Relaxed structures: amorphous SiO2/HfO2 with an oxide layer of 75% Sc and 25% Ca

Each slab has the added oxide between SiO2 below and HfO2 above. Learned potentials melted, quenched and relaxed it. DFT then relaxed only its middle, for up to 12 steps.

A slab (Ca2Hf24O107Sc6Si24), relaxed in r2SCAN:
163
Lattice="10.5 0 0 0 10.5 0 0 0 29" pbc="T T F"
O 0.125 0.099 5.366
O 0.422 7.996 5.423
O 2.744 9.601 5.573
O 8.546 9.056 5.669
O 8.246 1.367 5.79
Si 1.164 9.407 5.831
O 8.871 6.288 5.933
O 7.656 3.997 5.974
Si 9.131 0.048 6.072
Si 9.46 7.758 6.153
O 4.395 0.877 6.522
O 6.388 6.367 6.51
O 4.925 8.612 6.587
Si 7.702 5.45 6.709
Si 7.792 2.586 6.78
Si 3.871 9.848 6.757
O 3.899 6.18 7.23
O 3.931 3.467 7.334
Si 5.206 7.167 7.27
O 6.352 2.299 7.433
O 1.158 9.436 7.443
Si 4.771 2.083 7.566
O 9.299 10.493 7.702
O 9.624 7.905 7.789
O 8.867 2.793 7.991
Si 3.706 4.853 8.166
Si 10.282 9.322 8.249
O 7.91 5.144 8.314
O 3.472 9.816 8.345
O 5.641 7.363 8.835
O 2.251 5.004 8.864
O 4.45 1.598 9.079
Si 8.786 3.986 9.102
O 4.92 4.882 9.208
O 10.146 4.987 9.389
Si 4.1 0.115 9.625
O 10.366 9.295 9.861
Si 1.128 4.589 10.005
Si 5.835 8.163 10.22
O 5.303 9.695 10.155
O 0.857 3.043 10.475
O 8.704 3.238 10.542
Si 4.995 5.511 10.683
O 7.315 8.092 10.672
O 3.147 0.427 10.881
O 4.659 7.141 10.993
Ca 9.044 6.959 11.063
O 6.496 5.327 11.188
O 9.988 0.998 11.319
Si 10.017 2.62 11.37
O 1.455 5.369 11.417
Si 10.375 9.942 11.367
O 3.911 4.623 11.463
O 1.305 9.561 11.993
O 9.389 9.033 12.28
Si 2.73 10.241 12.276
Si 2.721 5.04 12.459
O 3.776 9.077 12.686
Si 6.767 5.76 12.774
O 8.311 6.006 12.845
O 10.074 3.162 12.869
O 5.979 7.257 13.093
O 3.165 6.442 13.164
Si 4.346 7.601 13.185
O 2.365 0.917 13.395
O 2.498 3.741 13.413
O 5.869 4.77 13.647
Si 8.912 9.388 13.845
O 7.4 9.877 13.943
Si 2.989 2.356 14.144
O 4.527 2.013 14.247
O 9.906 0.04 14.414
Si 9.712 3.783 14.388
O 8.137 3.52 14.617
O 10.32 5.238 14.606
O 4.501 7.92 14.799
O 8.887 8.053 14.788
Sc 6.702 8.114 15.108
O 1.277 8.673 15.216
Sc 1.244 0.253 15.302
Ca 8.153 1.274 15.428
Sc 6.46 4.229 15.399
O 10.286 2.701 15.524
Sc 0 6.993 15.512
O 2.312 2.188 15.622
Sc 4.827 0.786 15.873
O 6.62 6.197 16.002
Hf 2.987 8.05 16.082
O 6.263 2.316 16.189
O 1.84 6.362 16.2
O 6.167 9.79 16.152
O 3.108 10.087 16.283
O 0.676 0.695 17.228
Hf 0.865 2.864 17.231
O 10.316 4.623 17.569
O 10.369 7.674 17.627
O 5.149 4.315 17.722
O 5.033 7.839 17.698
O 7.634 4.292 17.849
O 7.747 0.817 17.874
O 5.028 0.89 17.914
O 2.31 4.216 17.891
O 7.592 7.916 17.891
Hf 6.378 6.097 18.042
O 2.421 7.896 18.071
Hf 6.375 2.619 18.21
Hf 1.22 6.022 18.177
Sc 1.079 9.473 18.194
Hf 6.348 9.572 18.189
O 10.143 2.509 18.929
Hf 3.773 4.267 19.321
Hf 9.076 4.358 19.262
Hf 9.032 7.795 19.314
Hf 9.018 0.86 19.411
Hf 3.897 7.796 19.434
O 10.103 9.62 19.441
Hf 3.753 0.886 19.506
O 4.951 6.06 19.557
O 10.21 6.086 19.636
O 4.994 2.631 19.711
O 7.69 6.086 19.74
O 4.942 9.55 19.671
O 2.473 2.446 19.775
O 2.463 6.035 19.827
O 2.376 9.812 19.756
O 7.747 2.58 19.853
O 7.651 9.61 19.858
O 3.591 0.834 21.486
O 8.844 0.836 21.498
O 3.592 4.341 21.491
O 8.843 4.338 21.499
O 3.591 7.834 21.488
O 8.844 7.833 21.498
O 1.065 0.834 21.684
O 6.316 0.836 21.688
O 1.062 4.338 21.679
O 6.317 4.336 21.689
O 1.061 7.832 21.685
O 6.316 7.836 21.691
Hf 2.181 2.587 21.966
Hf 7.434 2.585 21.979
Hf 2.182 6.086 21.971
Hf 7.434 6.088 21.982
Hf 2.179 9.583 21.968
Hf 7.432 9.586 21.98
Hf 4.842 0.834 23.073
Hf 10.099 0.834 23.079
Hf 4.846 4.336 23.076
Hf 10.1 4.335 23.08
Hf 4.841 7.835 23.077
Hf 10.097 7.833 23.083
O 3.549 2.587 23.44
O 3.547 6.094 23.45
O 3.548 9.587 23.441
O 0.746 2.588 23.495
O 5.99 2.585 23.5
O 8.803 2.585 23.453
O 0.746 6.081 23.503
O 5.989 6.084 23.504
O 8.801 6.091 23.459
O 0.747 9.582 23.501
O 5.99 9.586 23.504
O 8.805 9.587 23.452

A slab (Ca2Hf24O107Sc6Si24), relaxed in r2SCAN:
163
Lattice="10.5 0 0 0 10.5 0 0 0 28" pbc="T T F"
O 7.008 1.477 5.125
O 7.602 4.289 5.158
O 7.91 9.407 5.211
O 3.692 1.853 5.326
O 3.615 4.779 5.426
O 8.846 6.849 5.384
O 2.352 7.379 5.501
O 5.194 10.15 5.529
O 0.074 8.82 5.734
O 2.514 9.981 5.827
Si 6.789 10.482 5.77
Si 7.038 2.917 5.895
Si 9.007 8.393 5.936
Si 7.943 5.652 6.031
Si 3.836 0.393 6.079
Si 3.943 3.288 6.08
Si 2.973 6.073 6.248
Si 1.629 8.667 6.222
O 6.534 6.389 6.343
O 5.534 3.272 6.436
O 1.665 5.462 7
O 8.116 2.613 7.061
O 2.869 3.189 7.31
O 4.109 6.675 7.254
O 8.678 5.124 7.395
O 6.96 10.434 7.39
O 8.649 8.45 7.535
O 0.127 3.354 7.613
O 3.984 0.674 7.685
Si 5.672 6.67 7.674
Si 1.584 4.051 7.778
O 1.655 8.47 7.848
Si 9.042 3.619 7.909
Si 7.398 9.168 8.311
O 6.181 8.06 8.37
O 5.913 5.393 8.642
Si 3.791 0.376 9.273
O 1.868 4.408 9.331
Si 1.399 9.148 9.28
O 2.204 0.04 9.386
O 8.575 3.555 9.453
O 10.376 9.597 9.61
O 4.404 9.43 9.833
O 7.757 9.466 9.809
O 9.997 1.588 10.058
O 4.36 1.542 10.171
Si 5.959 5.605 10.304
O 1.704 8.055 10.438
Si 9.432 2.963 10.671
Si 10.259 0.195 10.797
O 7.487 5.717 10.842
O 5.291 7.098 10.83
Si 1.605 4.365 10.918
O 9.899 6.653 10.984
O 0.047 4.014 11.092
Si 4.974 8.688 11.124
O 5.121 4.541 11.153
Si 7.725 9.331 11.401
Si 0.86 7.155 11.49
O 1.846 5.851 11.591
O 2.53 3.369 11.709
O 0.949 0.247 11.848
Sc 4.292 2.683 11.779
O 6.178 9.614 11.756
O 8.985 10.253 11.802
Si 8.535 6.422 11.851
O 8.68 2.615 12.061
O 7.982 7.939 12.184
O 4.01 8.543 12.468
Ca 4.16 5.992 12.824
O 0.544 7.906 12.898
O 3.838 0.728 13.049
O 8.629 5.821 13.338
Si 9.387 2.511 13.528
Sc 0.397 9.957 13.539
Si 3.687 9.7 13.602
O 4.446 3.279 13.793
O 0.088 3.523 13.881
O 9.602 0.979 14.022
O 2.238 9.376 14.224
O 2.449 6.009 14.326
O 8.274 2.958 14.64
Sc 1.332 7.481 14.834
Ca 8.398 7.859 14.838
Hf 4.26 1.6 14.894
Sc 9.39 4.708 14.904
O 4.648 9.833 14.911
O 5.035 5.775 15.023
O 7.245 9.783 14.979
Sc 3.322 4.449 15.2
O 10.31 9.114 15.361
Hf 8.018 0.97 15.496
O 2.598 2.491 15.452
O 6.211 1.971 15.563
O 10.195 6.424 15.618
O 6.896 7.668 16.578
Hf 5.752 9.372 16.624
O 9.647 1.021 16.794
Sc 1.04 2.528 16.848
O 1.948 4.541 16.847
Hf 5.625 6.109 16.847
O 1.762 0.606 16.947
O 9.906 4.111 16.873
O 4.353 7.831 16.892
O 4.503 0.965 16.979
O 4.501 4.113 16.953
O 1.519 7.75 16.977
Hf 0.553 9.62 17.249
O 7.07 4.641 17.331
O 7.158 0.245 17.395
Hf 0.591 5.91 17.434
Hf 5.863 2.656 17.464
Hf 3.198 0.714 18.522
O 2.156 2.559 18.524
Hf 8.674 4.142 18.522
Hf 8.679 0.857 18.61
Hf 3.215 4.316 18.574
Hf 3.205 7.821 18.55
O 7.4 2.501 18.695
O 4.673 6.007 18.826
O 2.063 9.484 18.772
O 9.837 9.69 18.835
O 9.78 5.836 18.913
O 2.09 6.054 18.859
O 4.653 9.53 18.853
O 4.62 2.546 19.041
O 9.9 2.505 18.996
O 3.466 0.775 20.645
O 8.716 0.758 20.644
O 3.467 4.269 20.638
O 8.716 4.259 20.639
O 3.466 7.778 20.641
O 8.716 7.762 20.642
O 0.746 0.769 20.84
O 5.996 0.767 20.837
O 0.745 4.266 20.84
O 5.995 4.266 20.834
O 0.743 7.771 20.841
O 5.995 7.77 20.836
Hf 4.88 2.517 21.123
Hf 10.131 2.516 21.125
Hf 4.883 6.018 21.119
Hf 10.133 6.015 21.125
Hf 4.879 9.519 21.127
Hf 10.129 9.518 21.128
Hf 2.216 0.771 22.231
Hf 7.465 0.761 22.228
Hf 2.221 4.269 22.226
Hf 7.468 4.261 22.224
Hf 2.218 7.772 22.228
Hf 7.466 7.762 22.227
O 3.514 2.525 22.6
O 8.76 2.51 22.597
O 3.517 6.021 22.592
O 6.323 6.015 22.648
O 8.765 6.006 22.597
O 3.511 9.523 22.602
O 8.76 9.507 22.602
O 1.071 2.521 22.656
O 6.319 2.515 22.651
O 1.076 6.021 22.651
O 1.069 9.523 22.657
O 6.318 9.514 22.655

A slab (Ca2Hf24O107Sc6Si24), relaxed in r2SCAN:
163
Lattice="10.5 0 0 0 10.5 0 0 0 29" pbc="T T F"
O 0.666 5.363 5.37
O 9.705 2.914 5.452
O 2.442 7.147 5.74
O 4.953 0.424 5.811
O 10.183 0.298 5.879
O 7.594 1.298 5.89
O 0.193 8.203 5.976
O 2.316 9.972 5.977
Si 9.18 1.547 6.229
Si 10.303 4.247 6.186
O 4.221 5.457 6.218
Si 0.956 6.766 6.194
O 5.508 2.968 6.346
O 4.506 8.368 6.439
Si 0.749 9.684 6.442
Si 6.073 1.426 6.493
O 6.653 5.391 6.484
Si 3.874 9.891 6.514
O 9.153 5.271 6.645
Si 3.725 6.947 6.676
Si 5.353 4.503 6.863
O 0.578 3.699 7.507
Si 7.882 5.614 7.489
O 9.308 1.839 7.827
O 0.909 6.389 7.793
O 6.154 0.969 8.059
O 7.91 7.113 8.14
O 0.769 9.697 8.076
O 3.804 10.355 8.078
O 3.369 6.848 8.272
O 5.13 4.514 8.484
Si 10.492 2.656 8.603
O 7.689 4.542 8.71
Si 4.909 0.551 9.027
O 1.204 1.643 8.98
Si 2.011 6.292 8.978
Si 0.691 0.143 9.404
Si 6.273 4.531 9.62
O 2.633 4.985 9.722
Si 8.51 7.381 9.68
O 4.329 1.748 9.926
O 9.969 3.522 9.909
O 9.872 8.219 9.955
O 9.742 0.419 10.062
O 1.729 7.332 10.116
O 5.283 9.863 10.094
O 7.3 8.214 10.292
O 8.853 5.971 10.387
O 5.367 5.631 10.536
O 6.342 3.233 10.576
O 1.391 9.805 10.632
Si 3.81 5.163 10.852
Si 0.721 8.331 10.851
O 7.423 0.357 11.016
Si 6.579 9.477 10.984
Si 9.604 4.659 11.059
Si 4.986 2.55 11.17
Si 8.979 0.288 11.494
O 3.893 3.698 11.561
O 0.571 5.195 11.58
O 3.133 6.104 12.04
O 8.681 4.321 12.314
O 0.927 7.727 12.366
O 9.098 9.413 12.352
O 9.404 1.504 12.459
O 5.265 1.659 12.471
Si 1.466 6.174 12.481
O 6.286 8.985 12.5
O 5.592 4.957 13.395
Ca 4.368 8.397 13.38
Sc 7.465 4.825 13.85
Sc 7.842 8.847 13.881
Si 4.616 1.467 13.952
Sc 3.749 4.798 14.017
O 1.663 5.65 13.969
O 3.479 2.606 14.179
O 4.224 10.43 14.217
Hf 9.225 1.631 14.39
O 8.198 6.844 14.49
O 7.881 3.034 14.81
O 3.913 6.782 14.886
O 8.573 10.383 15.036
O 5.721 1.681 15.156
O 0.454 1.882 15.223
O 6.112 8.587 15.246
O 0.175 7.471 15.398
Si 9.287 6.746 15.744
Sc 2.239 2.361 15.822
O 2.777 4.46 15.926
O 6.357 4.955 15.861
Sc 1.956 6.525 15.86
O 9.479 5.167 16.08
Hf 5.598 6.796 16.169
Sc 5.332 10.33 16.175
Hf 6.561 3.045 16.449
O 3.426 0.749 16.624
O 8.665 7.595 17.025
Ca 9.931 9.569 17.017
O 3.998 6.345 17.352
O 1.71 8.202 17.389
O 8.35 2.966 17.471
O 4.742 3.427 17.614
O 4.663 8.904 17.561
O 6.174 1.216 17.739
O 1.415 3.108 17.661
Hf 9.974 4.266 17.791
O 1.157 5.652 17.791
Hf 2.822 9.826 17.941
Hf 3.069 4.596 18.02
O 1.017 0.303 18.081
O 6.38 6.568 18.084
O 8.647 0.027 18.557
O 9.097 5.503 18.966
Hf 8.182 7.282 19.026
Hf 8.188 1.737 19.123
Hf 4.822 2.01 19.087
Hf 1.389 7.172 19.149
Hf 4.756 7.36 19.105
Hf 1.437 1.818 19.23
O 3.251 0.692 19.376
O 10.04 2.781 19.519
O 3.098 5.952 19.547
O 10.079 8.107 19.537
O 3.063 3.187 19.629
O 2.972 8.5 19.634
O 6.519 2.874 19.731
O 6.512 8.332 19.743
O 1.279 1.889 21.31
O 4.782 1.887 21.305
O 8.281 1.891 21.304
O 1.288 7.14 21.292
O 4.782 7.138 21.302
O 8.281 7.14 21.295
O 1.287 4.415 21.494
O 4.785 4.414 21.495
O 8.285 4.418 21.493
O 1.286 9.669 21.488
O 4.787 9.665 21.501
O 8.283 9.668 21.496
Hf 3.035 3.299 21.788
Hf 6.535 3.301 21.784
Hf 10.034 3.303 21.789
Hf 3.034 8.552 21.78
Hf 6.535 8.552 21.786
Hf 10.035 8.555 21.774
Hf 1.284 0.634 22.89
Hf 4.785 0.637 22.89
Hf 8.285 0.639 22.888
Hf 1.288 5.891 22.878
Hf 4.786 5.885 22.885
Hf 8.286 5.89 22.881
O 10.036 7.186 23.245
O 3.034 1.931 23.264
O 6.532 1.932 23.259
O 10.028 1.935 23.266
O 3.037 4.741 23.31
O 6.536 4.739 23.309
O 10.037 4.746 23.308
O 3.029 7.183 23.255
O 6.538 7.18 23.258
O 3.031 9.989 23.309
O 6.537 9.989 23.317
O 10.037 9.991 23.306

A slab (Ca2Hf24O107Sc6Si24), relaxed in r2SCAN:
163
Lattice="10.5 0 0 0 10.5 0 0 0 29" pbc="T T F"
O 9.567 7.525 5.307
O 6.724 8.22 5.286
O 1.742 6.793 5.763
O 4.538 7.1 5.807
Si 8.147 7.855 6.075
Si 5.357 8.448 6.224
Si 0.199 6.823 6.285
O 7.968 3.675 6.456
O 10.166 5.298 6.535
Si 3.17 6.574 6.535
O 4.016 9.436 6.566
O 6.979 1.038 6.748
O 5.403 3.307 6.736
O 3.407 5.007 6.787
O 7.877 6.436 6.92
O 8.493 9.266 6.857
Si 6.842 2.643 7.084
Si 8.683 5.002 7.141
O 6.141 8.973 7.581
Si 7.304 10.127 7.569
Si 4.506 4.257 7.702
O 0.11 7.643 7.687
O 3.148 7.397 7.94
Si 3.329 9.028 8.015
O 1.824 9.548 8.264
O 5.345 5.358 8.616
O 6.963 2.756 8.694
O 3.683 3.305 8.714
O 8.854 4.557 8.715
Si 0.592 8.653 8.851
O 7.638 0.006 9.095
O 9.391 1.949 9.341
O 4.172 9.455 9.33
O 10.077 9.801 9.335
Si 8.366 3.163 9.392
O 2.186 1.325 9.998
Si 3.045 2.687 10.063
Si 5.069 5.945 10.102
O 5.661 7.446 10.155
Si 8.726 10.094 10.181
O 0.938 7.87 10.257
O 1.795 3.708 10.423
Sc 0.364 1.693 10.616
O 3.599 5.868 10.731
Si 4.869 8.816 10.651
O 8.167 8.73 10.887
O 8.133 3.565 10.953
O 5.895 5.006 11.175
O 5.853 9.935 11.185
O 4.131 2.649 11.281
O 0.356 5.614 11.426
O 8.992 0.562 11.454
O 8.137 6.207 11.499
Si 7.39 4.801 11.686
Si 0.639 7.173 11.678
Si 1.225 4.3 11.823
O 3.907 8.335 11.858
Si 8.341 7.669 12.069
O 0.263 3.036 12.261
O 9.887 7.823 12.51
Sc 3.568 6.55 12.566
Sc 7.031 10.363 12.615
O 6.306 1.704 12.659
Si 4.76 2.162 12.686
O 1.703 7.375 12.912
O 2.227 4.697 13.014
Ca 8.64 2.414 13.107
O 3.796 0.888 13.216
O 7.455 4.338 13.213
O 7.377 8.12 13.307
O 4.733 3.303 13.88
O 5.437 9.464 13.927
O 5.201 6.718 14.07
O 0.301 10.013 14.132
O 8.251 0.344 14.174
Si 4.015 10.198 14.304
Si 6.135 8.022 14.425
Sc 6.166 4.859 14.587
Hf 0.966 8.312 14.649
Ca 1.2 3.491 14.739
O 2.972 9.031 14.782
Si 9.676 0.439 14.918
O 10.137 1.966 14.856
O 7.588 6.043 15.267
O 9.94 7.213 15.29
O 4.121 0.473 15.736
Sc 4.633 2.446 15.793
O 9.957 4.661 15.926
Si 9.043 6.036 15.893
O 6.384 8.37 15.98
O 6.344 3.635 16.124
O 2.955 3.413 16.199
O 9.63 10.282 16.393
O 1.333 8.369 16.723
Sc 3.128 9.432 17.056
O 7.387 0.761 17.568
O 8.8 6.063 17.572
Hf 6.711 9.396 17.682
O 1.709 0.129 17.791
O 4.843 2.539 17.819
O 1.525 5.408 17.805
O 4.815 5.152 17.917
Hf 10.484 9.419 17.886
Hf 10.169 4.336 17.97
O 4.825 10.027 18.026
Hf 3.057 3.928 18.122
Hf 6.486 3.837 18.16
O 1.021 2.919 18.317
O 8.542 3.196 18.337
O 8.559 8.764 18.302
O 3.3 7.698 18.706
O 6.469 7.75 18.995
Hf 4.877 1.118 19.349
Hf 8.15 1.362 19.262
Hf 4.913 6.56 19.333
Hf 1.634 6.692 19.299
Hf 8.489 7.004 19.331
O 0.031 7.885 19.342
Hf 1.598 1.301 19.402
O 10.127 0.389 19.54
O 3.207 2.529 19.581
O 6.493 2.503 19.672
O 6.759 5.327 19.695
O 10.105 5.348 19.759
O 3.157 0.044 19.927
O 3.147 5.316 19.867
O 6.677 10.458 19.855
O 1.412 1.221 21.462
O 4.924 1.222 21.459
O 8.417 1.228 21.459
O 1.42 6.47 21.454
O 4.915 6.473 21.457
O 8.416 6.475 21.454
O 4.917 3.943 21.647
O 1.418 3.941 21.65
O 8.417 3.948 21.654
O 1.415 9.193 21.651
O 4.916 9.195 21.656
O 8.416 9.198 21.65
Hf 3.167 5.059 21.937
Hf 6.666 5.061 21.937
Hf 10.168 5.059 21.937
Hf 3.166 10.307 21.942
Hf 6.666 10.313 21.944
Hf 10.166 10.313 21.943
Hf 1.416 2.474 23.045
Hf 4.917 2.475 23.041
Hf 8.416 2.475 23.046
Hf 1.415 7.721 23.04
Hf 4.915 7.722 23.043
Hf 8.415 7.725 23.039
O 3.168 1.178 23.412
O 6.67 1.181 23.419
O 10.164 1.179 23.42
O 3.166 6.426 23.412
O 6.665 6.429 23.411
O 10.168 6.429 23.408
O 3.167 3.62 23.467
O 6.664 3.623 23.466
O 10.167 3.622 23.468
O 3.163 8.869 23.47
O 6.666 8.871 23.469
O 10.164 8.87 23.467

A slab (Ca2Hf24O107Sc6Si24), relaxed in r2SCAN:
163
Lattice="10.5 0 0 0 10.5 0 0 0 29" pbc="T T F"
O 8.241 4.316 5.329
O 0.232 5.026 5.448
O 5.349 4.508 5.461
O 10.277 2.437 5.85
O 2.716 5.594 5.862
O 0.695 7.567 5.918
Si 9.689 3.949 6.034
Si 6.854 4.629 6.143
O 0.072 10.287 6.096
O 8.18 1.117 6.29
Si 1.188 6.043 6.265
O 2.595 9.152 6.277
Si 3.985 4.705 6.387
O 5.634 1.477 6.51
Si 9.772 1.103 6.648
O 3.477 3.138 6.625
Si 0.996 9.025 6.585
O 6.851 6.189 6.653
O 5.046 8.304 7.09
Si 7.044 1.832 7.205
Si 4.295 1.884 7.322
O 6.988 3.467 7.295
Si 3.743 9.258 7.426
O 3.729 0.395 7.64
O 4.532 5.652 7.637
Si 5.669 6.847 7.592
O 9.613 4.097 7.661
O 0.929 5.877 7.876
O 0.747 9.041 8.195
O 9.845 1.242 8.3
O 7.288 1.22 8.701
O 4.702 2.615 8.707
Si 10.188 5.199 8.7
O 3.22 8.6 8.819
O 8.946 6.193 8.984
O 6.398 7.083 9.017
Si 8.746 1.065 9.47
Si 1.72 9.082 9.463
Si 7.695 6.635 9.878
O 1.919 0.072 9.991
O 0.358 4.619 10.036
Si 4.269 2.953 10.238
O 9.067 10.13 10.158
O 3.051 4.062 10.293
O 0.659 8.358 10.546
O 8.873 2.147 10.669
O 7.316 5.418 10.818
O 8.302 7.855 10.757
Si 1.537 3.955 10.925
Si 9.632 8.816 10.942
O 3.73 1.643 11.044
O 1.228 2.377 11.029
O 5.612 3.45 10.961
Si 2.189 1.074 11.233
Si 6.582 4.412 11.82
Si 8.504 2.175 12.256
O 1.455 4.675 12.368
O 9.444 9.071 12.535
O 1.979 0.375 12.627
O 7.484 0.976 12.577
O 7.757 3.57 12.582
O 5.617 8.791 12.717
Sc 7.424 9.593 12.76
O 5.785 5.181 12.941
O 9.783 2.133 13.29
O 0.626 6.946 13.649
Si 1.542 5.638 13.66
O 3.08 6.133 13.903
Ca 3.215 0.807 14.236
Si 5.333 8.78 14.294
Sc 4.621 5.018 14.422
Sc 10.018 8.344 14.415
O 3.705 3.134 14.518
Si 10.149 1.465 14.723
O 6.666 9.671 14.778
O 9.499 10.46 14.79
O 3.949 9.271 14.917
O 5.59 7.279 14.981
O 1.188 4.814 15.054
O 8.314 7.442 15.134
O 1.172 1.777 15.272
O 6.694 5.229 15.798
Si 6.985 6.856 15.76
Ca 2.655 7.472 15.766
O 9.188 2.121 15.939
Hf 2.394 3.481 15.907
Sc 7.769 0.314 16.02
O 0.665 8.629 16.005
O 6.447 1.875 16.118
Sc 7.588 3.464 16.229
O 3.829 5.069 16.414
O 6.631 7.208 17.369
O 3.51 2.739 17.545
O 1.022 3.545 17.676
O 6.571 10.406 17.696
O 9.148 10.471 17.676
O 1.17 0.129 17.842
O 8.858 3.874 17.794
Hf 5.217 5.52 17.831
O 1.353 6.833 17.751
O 4.037 7.279 17.817
O 4.026 0.015 17.857
Hf 5.316 1.668 17.95
O 6.157 3.65 17.887
O 9.341 7.018 17.868
Hf 0.159 8.741 17.899
Hf 10.491 1.708 18.053
Sc 5.249 8.885 18.228
Hf 0.035 5.321 18.252
Hf 2.646 0.053 19.318
Hf 2.638 3.42 19.312
Hf 2.679 7.015 19.323
Hf 7.962 7.138 19.333
Hf 7.905 10.482 19.335
O 6.782 1.773 19.423
Hf 7.668 3.685 19.407
O 6.731 5.519 19.416
O 1.562 8.742 19.401
O 4.052 5.198 19.515
O 1.456 1.826 19.574
O 1.504 5.201 19.634
O 6.77 8.749 19.588
O 9.301 1.778 19.677
O 4.073 1.83 19.805
O 9.272 5.302 19.844
O 4.016 8.818 19.85
O 9.323 8.847 19.753
O 2.916 0.047 21.44
O 8.166 0.049 21.442
O 8.167 3.546 21.442
O 2.918 3.553 21.441
O 2.916 7.048 21.441
O 8.166 7.05 21.441
O 0.193 0.047 21.638
O 5.446 0.049 21.638
O 0.197 3.548 21.637
O 5.445 3.548 21.639
O 0.195 7.044 21.638
O 5.445 7.05 21.636
Hf 4.334 1.798 21.922
Hf 9.582 1.798 21.924
Hf 4.331 5.299 21.924
Hf 9.582 5.295 21.924
Hf 4.331 8.799 21.923
Hf 9.581 8.795 21.923
Hf 1.668 0.046 23.025
Hf 6.92 0.048 23.029
Hf 1.669 3.547 23.027
Hf 6.919 3.547 23.028
Hf 1.669 7.045 23.028
Hf 6.918 7.048 23.026
O 2.966 1.799 23.393
O 8.216 1.801 23.399
O 2.965 5.301 23.4
O 8.213 5.299 23.396
O 0.525 8.796 23.448
O 2.966 8.797 23.398
O 8.217 8.798 23.4
O 0.524 1.798 23.451
O 5.773 1.797 23.453
O 0.522 5.296 23.454
O 5.772 5.299 23.451
O 5.774 8.8 23.45

A slab (Ca2Hf24O107Sc6Si24), relaxed in r2SCAN:
163
Lattice="10.5 0 0 0 10.5 0 0 0 29" pbc="T T F"
O 6.974 1.133 5.364
O 4.211 0.313 5.545
O 1.548 0.157 5.588
O 9.504 0.503 5.554
O 8.792 3.213 5.554
Si 8.408 1.641 5.953
O 10.424 8.464 6.082
Si 5.689 0.572 6.215
O 9.564 5.928 6.202
Si 0.152 10.073 6.248
Si 2.854 0.858 6.261
O 3.076 2.492 6.335
Si 8.686 4.574 6.499
O 7.142 5.053 6.481
O 6.045 9.573 6.709
Si 9.586 7.378 6.979
O 4.683 4.481 7.098
O 8.088 7.968 7.079
O 5.433 1.809 7.251
Si 4.251 2.934 7.397
Si 5.97 5.375 7.545
O 8.391 1.663 7.588
O 5.741 6.997 7.624
Si 6.633 8.383 7.622
O 2.651 0.529 7.871
O 0.504 2.255 7.926
O 0.215 10.229 7.883
O 9.149 4.119 7.993
Si 9.465 2.589 8.39
Si 1.196 0.878 8.505
O 10.138 7.206 8.513
O 3.826 2.789 8.937
O 6.43 4.784 8.98
O 6.766 9.087 9.064
O 1.917 6.227 9.817
O 4.983 0.605 9.871
Si 0.419 6.892 9.896
O 9.264 2.254 9.964
O 1.285 0.544 10.064
Si 4.438 2.123 10.31
Si 6.116 10.038 10.253
Si 5.976 4.635 10.523
O 4.478 5.346 10.628
O 0.671 8.342 10.613
O 9.893 5.917 10.696
O 7.339 0.445 10.849
O 5.746 3.044 10.767
Si 8.771 1.176 11.037
Si 3.101 6.208 10.987
Si 0.698 9.884 11.036
O 3.572 7.775 11.178
O 9.649 10.325 11.228
O 3.361 2.163 11.446
O 7.328 5.09 11.361
O 5.706 9.239 11.637
Si 8.816 5.574 11.874
O 2.415 5.67 12.34
Si 4.664 8.128 12.333
O 1.47 10.045 12.429
O 8.633 1.726 12.538
O 8.707 7.027 12.64
O 5.499 6.793 12.68
O 9.506 4.523 12.907
Ca 2.695 3.514 12.955
Sc 7.525 10.465 13.172
O 6.065 1.14 13.567
Si 1.787 0.532 13.665
O 0.992 1.949 13.681
O 3.389 0.714 13.805
O 4.028 8.483 13.808
Sc 9.593 2.821 13.908
Si 8.322 7.405 14.168
O 7.165 8.589 14.165
Ca 1.428 6.507 14.285
Si 4.764 1.251 14.485
Sc 5.497 6.822 14.609
O 7.495 6.154 14.812
O 8.627 0.026 14.877
O 4.36 2.765 14.894
O 2.617 4.699 14.998
O 9.639 7.822 15.007
O 1.472 10.122 14.976
O 8.689 3.149 15.596
O 5.058 0.204 15.689
O 5.199 4.985 15.716
Si 3.833 4.053 15.818
Hf 3.401 9.306 15.868
Sc 10.217 9.714 15.85
Sc 7.245 4.508 16.041
O 2.1 7.752 15.991
Sc 6.846 9.784 16.026
O 5.24 8.121 16.088
O 2.909 0.428 17.201
O 7.48 0.616 17.344
O 3.356 3.461 17.291
O 0.042 0.775 17.36
O 7.196 6.022 17.556
O 10.365 8.69 17.608
O 0.139 3.273 17.702
O 7.181 3.379 17.66
O 0.079 6.144 17.673
O 3.638 6.132 17.734
O 7.204 8.596 17.692
Hf 8.818 2.115 17.829
O 3.634 8.632 17.845
Hf 1.765 1.987 17.913
Hf 1.881 7.218 18.005
Hf 8.869 7.226 18.14
Hf 5.353 7.315 18.056
O 5.304 0.53 19.139
Hf 3.681 4.602 19.184
Hf 0.119 4.674 19.191
Hf 0.039 9.991 19.209
Hf 3.585 10.117 19.203
Hf 7.058 10.095 19.189
Hf 7.028 4.589 19.259
O 8.867 0.66 19.404
O 1.865 5.745 19.438
O 5.411 5.846 19.436
O 1.76 0.67 19.455
O 8.849 5.802 19.515
O 1.97 3.244 19.573
O 8.855 3.278 19.602
O 1.729 8.558 19.576
O 5.429 8.551 19.65
O 5.312 3.395 19.689
O 8.884 8.555 19.675
O 0.105 4.454 21.312
O 3.597 4.455 21.309
O 7.108 4.452 21.311
O 0.103 9.703 21.305
O 3.601 9.702 21.304
O 7.109 9.702 21.305
O 0.101 1.926 21.506
O 3.599 1.925 21.503
O 7.105 1.925 21.501
O 0.1 7.173 21.504
O 3.603 7.174 21.504
O 7.101 7.173 21.5
Hf 1.851 3.041 21.795
Hf 5.352 3.039 21.788
Hf 8.853 3.043 21.793
Hf 1.851 8.288 21.786
Hf 5.353 8.289 21.789
Hf 8.852 8.291 21.787
Hf 3.6 0.45 22.89
Hf 0.101 0.451 22.892
Hf 7.104 0.454 22.89
Hf 0.101 5.703 22.897
Hf 3.6 5.703 22.895
Hf 7.101 5.705 22.895
O 1.85 1.596 23.321
O 5.352 1.598 23.313
O 8.851 1.6 23.32
O 1.853 4.407 23.271
O 5.348 4.408 23.259
O 8.857 4.408 23.27
O 1.85 6.85 23.318
O 5.353 6.851 23.321
O 8.848 6.852 23.318
O 1.854 9.654 23.261
O 5.353 9.657 23.259
O 8.855 9.657 23.262
